Relaxed point defects in Be2N6Mg2Mo2Ca (P-3m1)

Each is one defect in a periodic cell, named by the atoms that it adds and removes. Nearby atoms may have rearranged, and its site needn't be the most stable one. Unless it was free, the lattice is the bulk crystal's, which may come from another functional.

Mo in place of one N atom (Be18Ca9Mg18Mo19N53, charge +3), loosely relaxed in r2SCAN:
117
Lattice="8.8702 0 0 4.4351 7.6818 0 0 0 16.0172" pbc="T T T"
Be 7.244 1.001 0.466
Be 1.523 0.934 0.609
Be 4.457 0.9 0.579
Be 2.955 3.432 0.619
Be 5.909 3.446 0.633
Be 8.858 3.46 0.613
Be 4.398 5.886 0.566
Be 7.382 5.993 0.637
Be 10.3 5.956 0.595
N 8.828 1.79 1.033
N 11.706 6.766 1.013
N 2.971 1.738 1.089
N 5.89 1.74 1.097
N 4.425 4.275 1.117
N 7.373 4.302 1.133
N 10.329 4.27 1.111
N 8.866 6.835 1.097
N 5.872 6.886 1.166
Mg 8.58 0.066 1.879
Mg 3.191 0.074 2.401
Mg 4.453 2.585 2.513
Mg 7.42 2.594 2.512
Mg 10.38 2.638 2.504
Mg 5.916 5.114 2.519
Mg 8.87 5.129 2.522
Mg 11.808 5.1 2.5
Mg 10.365 7.667 2.484
Mo 0.997 0.11 3.701
N 7.672 0.744 3.753
N 4.515 0.855 3.855
N 2.989 3.401 3.862
N 5.963 3.397 3.876
N 8.891 3.444 3.895
N 4.442 5.894 3.905
N 10.381 5.975 3.855
N 7.339 6.097 3.924
Mo 2.977 1.675 5.13
Mo 5.965 1.695 5.142
Mo 10.384 4.271 5.149
Mo 11.861 6.789 5.144
Mo 4.463 4.199 5.175
Mo 7.424 4.255 5.186
Mo 8.938 6.841 5.158
Mo 8.874 1.782 5.253
Mo 5.969 6.618 5.521
N 4.492 0.845 6.388
N 7.427 0.829 6.395
N 2.976 3.391 6.387
N 5.944 3.374 6.416
N 8.93 3.469 6.449
N 10.401 5.983 6.384
N 1.523 0.849 6.509
N 4.403 5.897 6.502
N 7.545 5.942 6.512
Ca 4.446 2.543 8.024
Ca 7.425 2.554 8.042
Ca 10.377 7.676 8.031
Ca 3.001 0.006 8.08
Ca 1.502 2.558 8.052
Ca 2.948 5.085 8.073
Ca 5.945 5.075 8.124
Ca 8.937 5.117 8.094
Ca 4.445 7.673 8.079
N 5.923 1.704 9.646
N 2.965 1.71 9.663
N 8.878 1.705 9.661
N 4.435 4.254 9.66
N 7.417 4.256 9.668
N 10.359 4.255 9.682
N 5.925 6.822 9.663
N 8.891 6.828 9.67
N 11.826 6.817 9.66
Mo 1.487 0.858 10.898
Mo 4.447 0.86 10.894
Mo 7.399 0.857 10.894
Mo 2.966 3.415 10.902
Mo 5.925 3.416 10.896
Mo 8.882 3.414 10.906
Mo 4.443 5.978 10.9
Mo 7.405 5.98 10.904
Mo 10.358 5.978 10.909
N 2.957 1.708 12.169
N 5.914 1.714 12.162
N 8.872 1.708 12.171
N 4.438 4.274 12.168
N 7.392 4.275 12.173
N 10.353 4.268 12.176
N 5.914 6.833 12.173
N 8.868 6.836 12.173
N 11.831 6.834 12.171
Mg 2.949 0.016 13.493
Mg 5.901 0.011 13.48
Mg 8.861 0.017 13.49
Mg 4.42 2.58 13.46
Mg 7.39 2.587 13.479
Mg 10.345 2.576 13.487
Mg 5.909 5.142 13.496
Mg 8.867 5.135 13.495
Mg 11.817 5.133 13.49
N 7.359 0.894 14.837
N 10.318 5.982 14.848
N 1.474 0.883 14.881
N 4.426 0.884 14.862
N 2.955 3.434 14.873
N 5.902 3.446 14.874
N 8.856 3.451 14.866
N 4.429 5.991 14.882
N 7.364 6.01 14.905
Be 2.961 1.738 15.325
Be 5.849 1.773 15.274
Be 8.865 1.751 15.32
Be 4.425 4.25 15.32
Be 7.374 4.297 15.348
Be 10.335 4.273 15.333
Be 8.849 6.842 15.338
Be 11.777 6.827 15.325
Be 5.889 6.868 15.345

Mo in place of one N atom (Be18Ca9Mg18Mo19N53, charge -1), loosely relaxed in r2SCAN:
117
Lattice="8.8702 0 0 4.4351 7.6818 0 0 0 16.0172" pbc="T T T"
Be 1.486 0.856 0.638
Be 4.448 0.863 0.628
Be 7.402 0.855 0.636
Be 2.972 3.419 0.628
Be 5.916 3.414 0.626
Be 8.88 3.416 0.632
Be 4.443 5.98 0.636
Be 7.4 5.98 0.632
Be 10.371 5.986 0.623
N 2.968 1.71 1.094
N 5.916 1.709 1.1
N 8.871 1.708 1.101
N 4.44 4.265 1.1
N 7.392 4.265 1.09
N 10.363 4.27 1.091
N 5.918 6.824 1.101
N 8.882 6.834 1.091
N 11.834 6.829 1.099
Mg 0.01 0.003 2.514
Mg 2.978 0.019 2.492
Mg 5.918 0.008 2.501
Mg 1.508 2.566 2.492
Mg 4.433 2.557 2.518
Mg 7.387 2.575 2.478
Mg 2.969 5.118 2.502
Mg 5.925 5.108 2.478
Mg 8.919 5.146 2.454
N 1.519 0.876 3.747
N 8.913 3.526 3.715
N 7.513 5.952 3.715
N 7.358 0.849 3.795
N 4.453 0.859 3.822
N 2.972 3.425 3.822
N 5.905 3.409 3.807
N 4.415 5.949 3.797
N 10.386 5.994 3.811
Mo 8.802 1.887 4.939
Mo 6.039 6.675 4.939
Mo 2.944 1.699 5.132
Mo 5.909 1.715 5.11
Mo 4.441 4.26 5.109
Mo 7.425 4.285 5.059
Mo 10.364 4.287 5.099
Mo 8.895 6.829 5.098
Mo 11.795 6.811 5.113
N 8.876 3.484 6.313
N 7.456 5.943 6.315
N 7.407 0.802 6.402
N 4.437 0.854 6.379
N 2.96 3.415 6.378
N 5.937 3.428 6.359
N 4.398 6.016 6.398
N 10.356 5.978 6.37
Mo 0.675 0.386 6.492
Ca 7.445 2.544 7.944
Ca 5.927 5.174 7.944
Ca 4.44 2.562 7.977
Ca 10.351 2.599 8.039
Ca 8.866 5.116 7.979
Ca 11.812 5.107 7.998
Ca 7.429 7.663 8.038
Ca 10.329 7.676 7.996
Ca 13.203 7.621 8.509
N 5.916 1.696 9.633
N 4.43 4.271 9.633
N 7.384 4.259 9.628
N 2.951 1.7 9.655
N 8.852 1.745 9.725
N 10.326 4.274 9.664
N 5.942 6.788 9.725
N 8.867 6.8 9.665
N 11.717 6.762 9.74
Mo 4.429 0.849 10.899
Mo 1.482 0.852 10.941
Mo 7.364 0.853 10.947
Mo 2.952 3.406 10.898
Mo 5.905 3.407 10.883
Mo 8.858 3.415 10.918
Mo 4.423 5.948 10.947
Mo 7.389 5.959 10.918
Mo 10.313 5.952 10.946
N 2.96 1.706 12.195
N 5.896 1.71 12.19
N 8.859 1.705 12.221
N 4.431 4.247 12.189
N 7.381 4.259 12.191
N 10.339 4.252 12.206
N 5.91 6.815 12.221
N 8.854 6.824 12.206
N 11.809 6.815 12.228
Mg 5.911 -0.001 13.516
Mg 1.48 2.56 13.515
Mg 4.437 2.56 13.507
Mg 7.393 2.564 13.513
Mg 2.957 5.117 13.516
Mg 5.918 5.118 13.513
Mg 8.87 5.119 13.519
Mg 4.436 7.681 13.521
Mg 7.394 7.681 13.515
N 1.487 0.858 14.891
N 4.445 0.859 14.883
N 7.399 0.859 14.889
N 2.967 3.418 14.883
N 5.92 3.417 14.882
N 8.879 3.419 14.889
N 4.444 5.977 14.889
N 7.402 5.978 14.889
N 10.358 5.979 14.886
Be 2.961 1.707 15.368
Be 5.918 1.706 15.366
Be 8.873 1.708 15.37
Be 4.439 4.269 15.366
Be 7.394 4.266 15.37
Be 10.355 4.268 15.368
Be 5.918 6.826 15.37
Be 8.876 6.829 15.368
Be 11.834 6.83 15.366

Mo in place of one N atom (Be18Ca9Mg18Mo19N53, charge -3), loosely relaxed in r2SCAN:
117
Lattice="8.8702 0 0 4.4351 7.6818 0 0 0 16.0172" pbc="T T T"
Be 1.481 0.856 0.647
Be 4.439 0.856 0.643
Be 7.394 0.856 0.643
Be 2.96 3.418 0.643
Be 5.917 3.417 0.639
Be 8.873 3.418 0.643
Be 4.437 5.977 0.643
Be 7.395 5.977 0.643
Be 10.352 5.978 0.634
N 2.957 1.706 1.097
N 5.911 1.707 1.094
N 8.866 1.706 1.097
N 4.435 4.265 1.093
N 7.388 4.265 1.093
N 10.347 4.268 1.092
N 5.911 6.824 1.098
N 8.87 6.826 1.092
N 11.823 6.826 1.092
Mg 0.004 0.003 2.534
Mg 2.955 0.004 2.532
Mg 1.481 2.559 2.531
Mg 4.439 2.563 2.521
Mg 7.391 2.562 2.52
Mg 5.914 5.121 2.519
Mg 8.882 5.129 2.513
Mg 11.818 5.129 2.516
Mg 10.35 7.671 2.517
N 4.47 0.833 3.766
N 7.366 0.831 3.769
N 1.485 0.86 3.79
N 5.92 3.421 3.784
N 2.955 3.457 3.764
N 8.884 3.458 3.76
N 4.402 5.966 3.768
N 7.435 5.967 3.762
N 10.354 5.979 3.81
Mo 3.035 1.756 5.026
Mo 8.795 1.762 5.022
Mo 5.92 6.738 5.022
Mo 5.916 1.704 5.078
Mo 4.432 4.273 5.076
Mo 7.408 4.277 5.068
Mo 10.353 4.273 5.099
Mo 8.877 6.831 5.1
Mo 11.827 6.829 5.105
N 4.459 0.857 6.339
N 7.379 0.858 6.338
N 2.97 3.435 6.337
N 8.868 3.432 6.328
N 4.432 5.964 6.336
N 7.404 5.966 6.327
N 5.925 3.424 6.353
N 10.354 5.979 6.372
Mo 1.48 0.853 6.809
Ca 4.391 2.536 7.924
Ca 7.445 2.531 7.923
Ca 8.867 5.121 7.935
Ca 5.915 5.184 7.923
Ca 5.918 0.005 7.957
Ca 2.963 5.123 7.952
Ca 10.355 2.648 8.158
Ca 7.471 7.644 8.157
Ca 13.228 7.639 8.153
N 5.91 1.702 9.627
N 4.428 4.266 9.627
N 7.392 4.266 9.627
N 2.976 1.716 9.712
N 8.846 1.713 9.71
N 10.346 4.313 9.691
N 5.909 6.804 9.71
N 8.909 6.801 9.691
N 11.783 6.802 9.688
Mo 1.478 0.854 10.939
Mo 4.442 0.855 10.919
Mo 7.38 0.854 10.918
Mo 2.961 3.418 10.919
Mo 5.911 3.414 10.88
Mo 8.863 3.416 10.917
Mo 4.432 5.964 10.917
Mo 7.389 5.965 10.917
Mo 10.346 5.972 10.942
N 2.961 1.709 12.222
N 5.911 1.712 12.195
N 8.86 1.708 12.219
N 4.438 4.262 12.195
N 7.385 4.263 12.193
N 10.346 4.264 12.219
N 5.91 6.818 12.218
N 8.866 6.826 12.218
N 11.825 6.826 12.216
Mg 0.001 0.001 13.507
Mg 2.959 0.001 13.507
Mg 5.915 0.004 13.505
Mg 1.48 2.562 13.507
Mg 4.439 2.563 13.5
Mg 7.391 2.563 13.5
Mg 2.96 5.122 13.505
Mg 5.915 5.121 13.5
Mg 8.871 5.122 13.505
N 1.483 0.858 14.892
N 4.441 0.858 14.888
N 7.395 0.858 14.888
N 2.963 3.419 14.888
N 5.918 3.418 14.883
N 8.874 3.419 14.888
N 4.439 5.978 14.888
N 7.396 5.978 14.888
N 10.353 5.979 14.886
Be 2.957 1.707 15.372
Be 5.913 1.706 15.37
Be 8.868 1.707 15.372
Be 4.435 4.267 15.37
Be 7.391 4.267 15.37
Be 10.348 4.267 15.369
Be 5.912 6.826 15.372
Be 8.87 6.828 15.369
Be 11.826 6.828 15.369

Mo in place of one N atom (Be18Ca9Mg18Mo19N53, charge +2, atomic moments summing to 0.8 μB), loosely relaxed in r2SCAN:
117
Lattice="8.8702 0 0 4.4351 7.6818 0 0 0 16.0172" pbc="T T T"
Be 7.245 1.015 0.462
Be 1.52 0.929 0.613
Be 4.46 0.902 0.575
Be 2.957 3.433 0.617
Be 5.909 3.447 0.632
Be 8.857 3.46 0.611
Be 4.395 5.886 0.568
Be 10.3 5.95 0.593
Be 7.384 5.99 0.636
N 8.825 1.789 1.037
N 11.702 6.752 1.016
N 2.971 1.736 1.095
N 5.891 1.74 1.099
N 4.427 4.275 1.122
N 7.372 4.303 1.137
N 10.328 4.268 1.115
N 8.868 6.832 1.098
N 5.866 6.89 1.177
Mg 8.557 0.062 1.888
Mg 3.208 0.069 2.4
Mg 4.452 2.586 2.522
Mg 7.422 2.592 2.519
Mg 10.38 2.652 2.503
Mg 5.916 5.121 2.527
Mg 8.87 5.133 2.53
Mg 11.816 5.106 2.51
Mg 10.369 7.67 2.49
Mo 1.018 0.126 3.672
N 7.666 0.753 3.755
N 4.514 0.858 3.853
N 2.988 3.406 3.862
N 5.964 3.404 3.876
N 8.894 3.447 3.896
N 4.46 5.926 3.919
N 10.385 5.979 3.856
N 7.343 6.105 3.923
Mo 2.981 1.67 5.146
Mo 5.967 1.697 5.143
Mo 8.884 1.779 5.247
Mo 4.462 4.203 5.182
Mo 7.426 4.259 5.186
Mo 10.389 4.273 5.153
Mo 11.859 6.795 5.152
Mo 8.939 6.851 5.161
Mo 5.971 6.619 5.512
N 4.497 0.847 6.395
N 7.429 0.834 6.391
N 2.972 3.39 6.397
N 5.951 3.375 6.417
N 8.929 3.47 6.446
N 10.4 5.982 6.387
N 1.519 0.845 6.509
N 4.401 5.894 6.5
N 7.544 5.944 6.509
Ca 4.445 2.545 8.028
Ca 7.424 2.552 8.047
Ca 10.376 7.676 8.038
Ca 3 0.005 8.084
Ca 1.5 2.555 8.054
Ca 2.948 5.085 8.077
Ca 5.942 5.075 8.13
Ca 8.931 5.115 8.097
Ca 4.443 7.671 8.079
N 5.921 1.703 9.638
N 2.964 1.708 9.654
N 8.877 1.704 9.653
N 4.434 4.253 9.651
N 7.414 4.255 9.658
N 10.358 4.253 9.672
N 5.925 6.82 9.653
N 8.89 6.826 9.66
N 11.825 6.816 9.653
Mo 1.483 0.851 10.895
Mo 4.443 0.855 10.892
Mo 7.397 0.853 10.892
Mo 2.964 3.412 10.899
Mo 5.92 3.412 10.892
Mo 8.877 3.412 10.903
Mo 4.44 5.975 10.897
Mo 7.403 5.976 10.9
Mo 10.355 5.973 10.905
N 2.956 1.706 12.174
N 5.914 1.711 12.168
N 8.872 1.706 12.176
N 4.438 4.273 12.175
N 7.391 4.273 12.179
N 10.352 4.265 12.181
N 5.914 6.83 12.179
N 8.868 6.833 12.179
N 11.83 6.831 12.178
Mg 4.419 2.579 13.447
Mg 2.949 0.014 13.481
Mg 5.903 0.009 13.467
Mg 8.861 0.015 13.478
Mg 7.391 2.584 13.467
Mg 10.346 2.574 13.474
Mg 5.909 5.139 13.484
Mg 8.868 5.132 13.482
Mg 11.818 5.132 13.478
N 7.358 0.894 14.841
N 1.474 0.881 14.889
N 4.426 0.883 14.867
N 2.955 3.434 14.879
N 5.902 3.445 14.88
N 8.857 3.451 14.871
N 4.429 5.99 14.887
N 7.363 6.01 14.912
N 10.317 5.98 14.852
Be 2.958 1.735 15.323
Be 5.847 1.773 15.269
Be 8.868 1.75 15.317
Be 4.426 4.251 15.319
Be 7.374 4.295 15.345
Be 10.335 4.271 15.329
Be 8.85 6.84 15.335
Be 11.775 6.826 15.325
Be 5.887 6.866 15.341

Mo in place of one N atom (Be18Ca9Mg18Mo19N53, charge -2, atomic moments summing to 0.9 μB), loosely relaxed in r2SCAN:
117
Lattice="8.8702 0 0 4.4351 7.6818 0 0 0 16.0172" pbc="T T T"
Be 1.485 0.856 0.647
Be 4.449 0.862 0.635
Be 7.404 0.855 0.643
Be 2.972 3.419 0.635
Be 5.917 3.414 0.632
Be 8.88 3.416 0.636
Be 4.444 5.982 0.643
Be 7.4 5.981 0.637
Be 10.373 5.987 0.626
N 2.968 1.711 1.093
N 5.917 1.709 1.098
N 8.871 1.709 1.099
N 4.441 4.265 1.098
N 7.393 4.265 1.085
N 10.364 4.271 1.086
N 5.918 6.824 1.099
N 8.884 6.835 1.086
N 11.835 6.83 1.098
Mg 0.015 0.007 2.548
Mg 2.977 0.02 2.511
Mg 5.924 0.01 2.519
Mg 1.508 2.565 2.511
Mg 4.436 2.558 2.534
Mg 7.39 2.578 2.493
Mg 2.973 5.122 2.52
Mg 5.93 5.108 2.493
Mg 8.931 5.153 2.458
N 8.92 3.541 3.7
N 7.529 5.951 3.698
N 1.521 0.878 3.755
N 4.459 0.857 3.817
N 7.36 0.859 3.796
N 2.974 3.432 3.817
N 5.908 3.411 3.802
N 4.425 5.945 3.797
N 10.394 5.999 3.81
Mo 8.773 1.929 4.95
Mo 6.061 6.63 4.949
Mo 7.443 4.295 5.047
Mo 2.957 1.706 5.128
Mo 5.912 1.713 5.113
Mo 4.44 4.262 5.113
Mo 10.362 4.292 5.098
Mo 8.899 6.825 5.097
Mo 11.809 6.818 5.135
N 8.872 3.498 6.322
N 7.467 5.933 6.323
Mo 0.751 0.428 6.418
N 7.423 0.824 6.416
N 4.439 0.855 6.375
N 2.961 3.416 6.375
N 5.937 3.428 6.354
N 4.424 6.017 6.413
N 10.355 5.977 6.379
Ca 7.438 2.549 7.934
Ca 5.927 5.168 7.933
Ca 4.438 2.562 7.962
Ca 10.349 2.595 8.02
Ca 8.87 5.119 7.978
Ca 11.811 5.103 7.979
Ca 7.426 7.663 8.021
Ca 10.325 7.676 7.978
Ca 13.167 7.602 8.467
N 5.91 1.694 9.634
N 4.425 4.266 9.635
N 7.379 4.257 9.633
N 2.948 1.699 9.655
N 8.845 1.734 9.714
N 10.323 4.268 9.668
N 5.928 6.789 9.713
N 8.862 6.799 9.669
N 11.702 6.753 9.742
Mo 1.474 0.848 10.934
Mo 4.422 0.846 10.9
Mo 7.358 0.847 10.943
Mo 2.946 3.402 10.9
Mo 5.901 3.404 10.885
Mo 8.853 3.406 10.917
Mo 4.415 5.945 10.943
Mo 7.379 5.959 10.917
Mo 10.305 5.946 10.954
N 2.953 1.701 12.197
N 5.891 1.707 12.193
N 8.854 1.699 12.22
N 4.427 4.244 12.192
N 10.333 4.244 12.212
N 7.377 4.256 12.194
N 5.902 6.813 12.219
N 8.844 6.823 12.212
N 11.804 6.812 12.233
Mg 1.477 2.557 13.512
Mg 4.433 2.558 13.504
Mg 7.39 2.561 13.509
Mg 2.954 5.114 13.513
Mg 5.914 5.116 13.509
Mg 8.866 5.117 13.516
Mg 4.433 7.678 13.517
Mg 7.389 7.679 13.512
Mg 10.342 7.68 13.513
N 1.486 0.857 14.892
N 4.444 0.859 14.883
N 7.398 0.858 14.889
N 2.967 3.418 14.883
N 5.919 3.416 14.882
N 8.878 3.418 14.888
N 4.443 5.976 14.889
N 7.4 5.978 14.888
N 10.358 5.979 14.885
Be 2.961 1.707 15.371
Be 5.918 1.705 15.368
Be 8.872 1.707 15.373
Be 4.438 4.269 15.368
Be 7.393 4.266 15.372
Be 10.354 4.268 15.37
Be 5.917 6.826 15.373
Be 8.875 6.829 15.37
Be 11.834 6.83 15.368

Mo in place of one Ca atom (Be18Ca8Mg18Mo19N54, charge +1, atomic moments summing to 2.7 μB), relaxed in r2SCAN:
117
Lattice="8.8702 0 0 4.4351 7.6818 0 0 0 16.0172" pbc="T T T"
Be 1.48 0.855 0.645
Be 4.437 0.855 0.645
Be 7.394 0.855 0.645
Be 2.958 3.416 0.645
Be 5.915 3.416 0.645
Be 8.872 3.415 0.646
Be 4.437 5.977 0.645
Be 7.393 5.977 0.646
Be 10.351 5.977 0.646
N 2.953 1.704 1.126
N 5.91 1.704 1.126
N 8.867 1.704 1.126
N 4.432 4.265 1.126
N 7.388 4.265 1.125
N 10.346 4.265 1.125
N 5.909 6.826 1.126
N 8.867 6.826 1.126
N 11.824 6.826 1.126
Mg 2.955 0 2.513
Mg 5.912 0 2.513
Mg 1.478 2.559 2.513
Mg 4.433 2.559 2.515
Mg 7.389 2.559 2.513
Mg 2.957 5.12 2.513
Mg 5.911 5.12 2.513
Mg 8.869 5.12 2.512
Mg 13.304 7.681 2.514
N 1.484 0.858 3.868
N 4.438 0.866 3.868
N 7.393 0.858 3.868
N 2.968 3.413 3.869
N 5.908 3.412 3.868
N 8.873 3.414 3.853
N 4.438 5.975 3.868
N 7.392 5.979 3.854
N 10.355 5.979 3.855
Mo 8.873 1.713 5.141
Mo 7.393 4.27 5.141
Mo 10.353 4.269 5.141
Mo 5.918 6.828 5.141
Mo 8.874 6.833 5.14
Mo 11.829 6.831 5.142
Mo 2.955 1.708 5.164
Mo 5.918 1.708 5.162
Mo 4.439 4.272 5.163
N 1.409 0.815 6.437
N 7.472 0.817 6.437
N 4.44 0.861 6.397
N 2.963 3.418 6.397
N 5.919 3.419 6.398
N 8.875 3.419 6.386
N 7.397 5.98 6.386
N 10.355 5.98 6.387
N 4.441 6.064 6.437
Mo 0 0 8.007
Ca 2.947 -0.001 8.007
Ca 5.923 0.001 8.007
Ca 4.435 2.561 8.022
Ca 7.397 2.551 8.007
Ca 10.343 2.553 8.006
Ca 2.961 5.129 8.007
Ca 5.908 5.131 8.007
Ca 8.87 5.121 7.991
N 8.864 1.618 9.576
N 2.95 1.702 9.627
N 5.908 1.702 9.627
N 4.43 4.263 9.627
N 7.385 4.263 9.615
N 10.341 4.264 9.616
N 8.865 6.821 9.616
N 5.833 6.865 9.576
N 11.897 6.867 9.576
Mo 10.35 5.974 10.85
Mo 4.431 0.848 10.873
Mo 1.476 0.851 10.871
Mo 7.386 0.854 10.872
Mo 2.951 3.414 10.873
Mo 5.912 3.412 10.873
Mo 8.866 3.409 10.851
Mo 4.431 5.969 10.873
Mo 7.386 5.974 10.851
N 8.867 1.707 12.145
N 7.397 4.27 12.145
N 10.336 4.269 12.145
N 5.912 6.824 12.145
N 8.867 6.816 12.145
N 11.821 6.825 12.145
N 2.95 1.703 12.159
N 5.912 1.703 12.16
N 4.432 4.268 12.16
Mg 0.001 0.001 13.5
Mg 2.957 0 13.5
Mg 5.915 0 13.5
Mg 4.436 2.562 13.502
Mg 7.394 2.562 13.5
Mg 10.348 2.562 13.5
Mg 5.916 5.123 13.5
Mg 8.871 5.123 13.498
Mg 11.827 5.123 13.5
N 1.481 0.856 14.887
N 4.438 0.856 14.888
N 7.396 0.856 14.887
N 2.959 3.418 14.888
N 5.917 3.418 14.888
N 8.873 3.417 14.887
N 4.438 5.978 14.887
N 7.395 5.978 14.887
N 10.352 5.978 14.887
Be 2.954 1.705 15.368
Be 5.912 1.705 15.368
Be 8.868 1.705 15.368
Be 4.433 4.267 15.367
Be 7.39 4.266 15.368
Be 10.346 4.266 15.368
Be 5.911 6.827 15.368
Be 8.868 6.826 15.368
Be 11.825 6.827 15.368

Mo in place of one Mg atom (Be18Ca9Mg17Mo19N54, charge +2, atomic moments summing to 1.8 μB), loosely relaxed in r2SCAN:
117
Lattice="8.8702 0 0 4.4351 7.6818 0 0 0 16.0172" pbc="T T T"
Be 1.511 0.873 0.629
Be 4.434 0.859 0.633
Be 7.352 0.869 0.619
Be 2.96 3.411 0.632
Be 5.907 3.411 0.63
Be 8.872 3.452 0.633
Be 4.429 5.931 0.618
Be 7.42 5.962 0.634
Be 10.316 5.957 0.631
N 2.949 1.702 1.129
N 5.909 1.703 1.125
N 4.43 4.264 1.125
N 7.389 4.264 1.129
N 10.341 4.261 1.129
N 5.883 6.832 1.148
N 8.862 6.825 1.129
N 11.83 6.828 1.133
N 8.86 1.674 1.151
Mg 2.986 0.002 2.522
Mg 1.494 2.585 2.522
Mg 4.434 2.56 2.509
Mg 7.375 2.595 2.515
Mg 5.936 5.088 2.514
Mg 8.871 5.123 2.531
Mg 11.806 5.091 2.51
Mg 10.314 7.68 2.511
Mo 13.29 7.672 2.516
N 7.411 0.869 3.839
N 4.456 5.985 3.837
N 1.489 0.862 3.858
N 4.446 0.863 3.855
N 2.968 3.421 3.855
N 5.921 3.42 3.855
N 8.878 3.419 3.856
N 7.398 5.982 3.855
N 10.36 5.983 3.853
Mo 2.968 1.715 5.136
Mo 5.921 1.717 5.131
Mo 4.446 4.271 5.131
Mo 7.401 4.275 5.142
Mo 10.353 4.276 5.139
Mo 8.878 6.829 5.139
Mo 11.835 6.833 5.135
Mo 8.881 1.722 5.154
Mo 5.93 6.832 5.153
N 1.496 0.865 6.394
N 4.45 0.866 6.379
N 7.399 0.864 6.386
N 2.973 3.423 6.379
N 5.916 3.418 6.381
N 8.881 3.423 6.389
N 4.446 5.979 6.386
N 7.403 5.984 6.389
N 10.363 5.985 6.382
Ca 0.002 0.001 8.024
Ca 2.961 0.002 8.029
Ca 5.916 0.001 8.026
Ca 1.482 2.563 8.029
Ca 4.436 2.561 8.028
Ca 7.393 2.562 8.027
Ca 2.959 5.122 8.026
Ca 5.915 5.122 8.026
Ca 8.873 5.123 8.027
N 2.954 1.705 9.632
N 5.907 1.704 9.632
N 8.866 1.703 9.631
N 4.431 4.261 9.632
N 7.389 4.265 9.632
N 10.343 4.265 9.633
N 5.909 6.825 9.631
N 8.867 6.823 9.633
N 11.823 6.825 9.632
Mo 1.479 0.853 10.88
Mo 4.433 0.85 10.881
Mo 7.388 0.854 10.879
Mo 2.953 3.414 10.881
Mo 5.915 3.414 10.88
Mo 8.868 3.411 10.881
Mo 4.433 5.97 10.879
Mo 7.388 5.974 10.881
Mo 10.349 5.974 10.881
N 2.952 1.704 12.167
N 5.909 1.704 12.165
N 8.867 1.704 12.168
N 4.432 4.264 12.165
N 7.391 4.266 12.169
N 10.343 4.266 12.169
N 5.91 6.826 12.168
N 8.866 6.823 12.169
N 11.823 6.826 12.167
Mg 2.96 0.001 13.48
Mg 5.909 0.001 13.479
Mg 1.48 2.563 13.48
Mg 4.433 2.56 13.477
Mg 7.387 2.563 13.478
Mg 2.956 5.117 13.478
Mg 5.912 5.117 13.478
Mg 8.87 5.121 13.487
Mg 13.302 7.68 13.468
N 1.474 0.852 14.906
N 4.434 0.857 14.892
N 7.393 0.854 14.895
N 2.958 3.413 14.892
N 5.913 3.415 14.892
N 8.871 3.406 14.911
N 4.435 5.977 14.894
N 7.384 5.981 14.911
N 10.354 5.979 14.907
Be 5.899 1.71 15.347
Be 8.861 1.695 15.333
Be 4.431 4.252 15.346
Be 5.898 6.826 15.334
Be 11.829 6.828 15.335
Be 2.96 1.708 15.351
Be 7.378 4.26 15.356
Be 10.354 4.258 15.356
Be 8.865 6.837 15.356
